Relaxed surfaces of Na2MgSnSe4 (I-42m)

Miller indices refer to the conventional cell with roughly a = 7.6 Å, c = 6.7 Å. A slab's termination, or an adsorbate's site, needn't be the most stable one. Unless it was free, the lattice is the bulk crystal's, which may come from another functional.

A (110) slab (6 Mg, 12 Na, 24 Se and 6 Sn atoms), relaxed in r2SCAN+rVV10:
48
Lattice="6.713 0 0 0 10.8003 0 0 0 31.0205" pbc="T T F"
Na 6.701 2.727 7.962
Na 6.701 8.073 7.962
Se 1.355 0 8.056
Se 5.27 5.4 8.086
Mg 3.225 0 9.933
Sn 3.503 5.4 9.934
Se 5.002 1.923 10.146
Se 1.841 3.475 10.077
Se 1.841 7.326 10.077
Se 5.002 8.877 10.146
Sn 6.636 0 10.169
Mg 0.113 5.4 10.242
Se 1.64 0 12.025
Se 4.964 5.4 12.025
Na 3.352 2.706 12.757
Na 3.352 8.094 12.757
Na 6.695 2.676 12.867
Na 6.695 8.124 12.867
Se 1.606 5.4 13.549
Se 4.976 0 13.558
Sn 3.358 0 15.51
Mg 6.709 0 15.51
Se 1.735 1.953 15.51
Se 5.079 3.45 15.51
Mg 3.338 5.4 15.51
Sn 6.705 5.4 15.51
Se 5.079 7.35 15.51
Se 1.735 8.847 15.51
Se 4.976 0 17.463
Se 1.606 5.4 17.472
Na 6.695 2.676 18.153
Na 6.695 8.124 18.153
Na 3.352 2.706 18.263
Na 3.352 8.094 18.263
Se 1.64 0 18.996
Se 4.964 5.4 18.996
Mg 0.113 5.4 20.779
Sn 6.636 0 20.852
Se 5.002 1.923 20.875
Se 1.841 3.475 20.944
Se 1.841 7.326 20.944
Se 5.002 8.877 20.875
Mg 3.225 0 21.088
Sn 3.503 5.4 21.086
Se 5.27 5.4 22.934
Se 1.355 0 22.964
Na 6.701 2.727 23.059
Na 6.701 8.073 23.059

A (100) slab (3 Mg, 6 Na, 12 Se and 3 Sn atoms), relaxed in r2SCAN+rVV10:
24
Lattice="6.713 0 0 0 7.637 0 0 0 25.2236" pbc="T T F"
Se 1.744 1.54 7.341
Se 4.969 6.097 7.341
Mg 0 0 8.549
Sn 3.356 0 8.54
Na 3.356 3.818 8.928
Na 0 3.818 9.009
Se 4.982 1.412 9.936
Se 1.731 6.225 9.936
Se 1.625 2.384 11.283
Se 5.088 5.253 11.283
Na 0 0 12.612
Na 3.356 0 12.612
Sn 0 3.818 12.612
Mg 3.356 3.818 12.612
Se 5.088 2.384 13.941
Se 1.625 5.253 13.941
Se 1.731 1.412 15.288
Se 4.982 6.225 15.288
Na 0 3.818 16.215
Na 3.356 3.818 16.296
Mg 0 0 16.674
Sn 3.356 0 16.684
Se 4.969 1.54 17.883
Se 1.744 6.097 17.883

A (101) slab (6 Mg, 12 Na, 24 Se and 6 Sn atoms), relaxed in r2SCAN+rVV10 with the first 24 atoms held:
48
Lattice="7.637 0 0 0 10.168 0 0 0 29.946" pbc="T T F"
Se 5.202 2.838 12.06
Se 1.383 7.922 12.06
Na 0 0.652 12.452
Mg 3.818 0.652 12.452
Mg 0 5.736 12.452
Na 3.818 5.736 12.452
Se 1.383 3.55 12.844
Se 5.202 8.634 12.844
Se 2.435 0.544 14.67
Se 6.254 5.628 14.67
Sn 0 3.52 14.973
Na 3.818 3.52 14.973
Na 0 8.604 14.973
Sn 3.818 8.604 14.973
Se 6.254 1.412 15.276
Se 2.435 6.496 15.276
Se 1.383 3.49 17.102
Se 5.202 8.574 17.102
Mg 0 1.304 17.494
Na 3.818 1.304 17.494
Na 0 6.388 17.494
Mg 3.818 6.388 17.494
Se 5.202 4.202 17.886
Se 1.383 9.286 17.886
Na 4.064 0.22 7.679
Se 4.934 3.18 7.755
Se 2.493 7.758 7.928
Mg 4.014 5.614 8.406
Se 6.633 9.99 9.236
Na 7.383 3.005 9.603
Sn 0.465 7.986 9.647
Sn 3.765 2.82 9.982
Se 2.215 4.774 9.957
Se 6.331 6.048 9.957
Se 2.517 0.66 10.219
Na 4.303 8.396 10.188
Se 6.336 1.296 19.727
Na 0.484 3.728 19.758
Se 2.512 6.076 19.989
Se 6.033 7.35 19.989
Sn 7.584 9.304 19.964
Sn 4.283 4.138 20.299
Na 3.565 9.119 20.343
Se 2.814 2.134 20.71
Mg 0.195 6.51 21.54
Se 6.311 4.366 22.018
Se 1.115 8.944 22.191
Na 0.246 1.736 22.267

A (112) slab (4 Mg, 8 Na, 16 Se and 4 Sn atoms), relaxed in r2SCAN+rVV10 with the first 12 atoms held:
32
Lattice="6.3583 0 0 0 10.8003 0 0 0 26.2731" pbc="T T F"
Se 4.571 5.4 11.394
Mg 0.729 0 11.736
Sn 0.729 5.4 11.736
Se 3.308 0 12.179
Se 1.584 3.444 13.111
Se 1.584 7.356 13.111
Na 4.794 2.7 13.162
Na 4.794 8.1 13.162
Se 6.343 0 14.245
Sn 2.501 0 14.587
Mg 2.501 5.4 14.587
Se 5.08 5.4 15.03
Na 2.151 8.217 7.118
Se 5.467 8.214 7.117
Se 2.674 10.567 8.624
Sn 5.124 10.197 8.821
Mg 5.689 6.63 9.203
Se 1.657 5.558 9.327
Se 6.08 1.574 9.822
Na 2.808 2.47 9.997
Na 2.679 8.23 10.571
Se 5.986 8.726 10.721
Se 3.302 2.082 15.775
Na 0.322 3.137 15.975
Na 0.538 7.691 15.978
Se 3.428 8.963 16.078
Mg 4.877 0.258 16.576
Se 1.848 5.38 17.088
Sn 4.458 5.698 17.572
Se 6.307 1.341 18.327
Na 2.313 2.938 18.632
Se 5.162 3.391 18.958

A (102) slab (7 Mg, 14 Na, 28 Se and 7 Sn atoms), relaxed in r2SCAN+rVV10 with the first 22 atoms held:
56
Lattice="7.637 0 0 0 16.6841 0 0 0 25.8897" pbc="T T F"
Se 5.202 0.18 10.906
Sn 0 5.641 11.408
Na 3.818 5.641 11.408
Mg 0 13.983 11.408
Na 3.818 13.983 11.408
Se 5.202 11.102 11.911
Se 2.435 2.713 12.019
Se 6.254 3.723 12.334
Se 1.383 12.018 12.442
Na 0 0.795 12.945
Sn 3.818 0.795 12.945
Na 0 9.137 12.945
Mg 3.818 9.137 12.945
Se 1.383 6.256 13.447
Se 6.254 14.55 13.556
Se 2.435 15.561 13.87
Se 5.202 7.171 13.979
Mg 0 4.291 14.481
Na 3.818 4.291 14.481
Sn 0 12.633 14.481
Na 3.818 12.633 14.481
Se 5.202 1.41 14.984
Se 6.006 0.413 7.102
Se 5.096 8.993 7.823
Na 6.838 3.109 7.851
Na 3.562 14.587 8.169
Na 2.823 7.11 8.36
Se 4.487 4.558 8.684
Mg 6.048 6.648 8.723
Se 2.337 12.09 8.904
Sn 6.971 15.749 8.858
Se 0.71 5.284 8.969
Se 6.08 13.472 9.357
Na 0 10.426 9.744
Sn 3.911 10.323 9.752
Se 1.41 15.934 10.219
Mg 4.538 2.728 10.427
Se 2.357 8.57 10.842
Se 6.141 7.618 11.022
Se 6.141 10.655 14.867
Se 2.357 9.704 15.047
Mg 4.538 15.546 15.463
Se 1.41 2.34 15.67
Na 0 7.847 16.146
Sn 3.911 7.95 16.138
Se 6.08 4.801 16.532
Se 0.71 12.99 16.921
Sn 6.971 2.524 17.032
Se 2.337 6.183 16.986
Mg 6.048 11.626 17.167
Se 4.487 13.715 17.206
Na 2.823 11.164 17.53
Na 3.562 3.687 17.721
Na 6.838 15.165 18.039
Se 5.096 9.28 18.067
Se 6.006 1.176 18.788

A (111) slab (5 Mg, 10 Na, 20 Se and 5 Sn atoms), relaxed in r2SCAN+rVV10 with the first 12 atoms held:
40
Lattice="10.168 0 0 4.432 9.1512 0 0 0 25.3392" pbc="T T F"
Se 5.628 3.528 11.112
Se 11.58 3.194 11.618
Se 7.922 9.03 11.618
Se 13.718 8.598 12.271
Mg 1.304 0.817 12.707
Na 6.388 0.817 12.707
Na 3.52 5.393 12.707
Sn 8.604 5.393 12.707
Se 10.712 6.714 13.216
Se 8.574 3.065 13.722
Se 6.496 6.381 13.722
Se 4.202 2.634 14.375
Se 8.124 1.722 7.218
Na 10.935 2.517 7.834
Se 3.652 2.09 8.045
Sn 12.965 8.636 8.516
Mg 6.113 2.242 8.726
Se 12.691 6.099 8.673
Na 8.158 8.355 8.773
Se 5.168 9.089 9.156
Se 10.895 9.103 9.975
Se 8.602 5.378 10.136
Mg 10.918 6.543 10.518
Sn 3.506 2.22 10.588
Na 5.756 6.686 10.685
Na 8.912 2.212 10.762
Na 11.293 3.923 14.748
Mg 6.42 3.997 14.83
Na 8.473 8.445 14.773
Sn 13.704 8.652 14.808
Se 1.252 0.72 15.346
Se 3.418 6.313 15.828
Se 7.18 0.459 15.861
Mg 11.194 7.076 16.371
Se 8.998 6.116 16.698
Sn 3.904 3.403 16.775
Na 6.253 6.951 16.836
Na 9.016 3.094 16.964
Se 6.204 4.073 17.453
Se 11.906 3.767 17.78
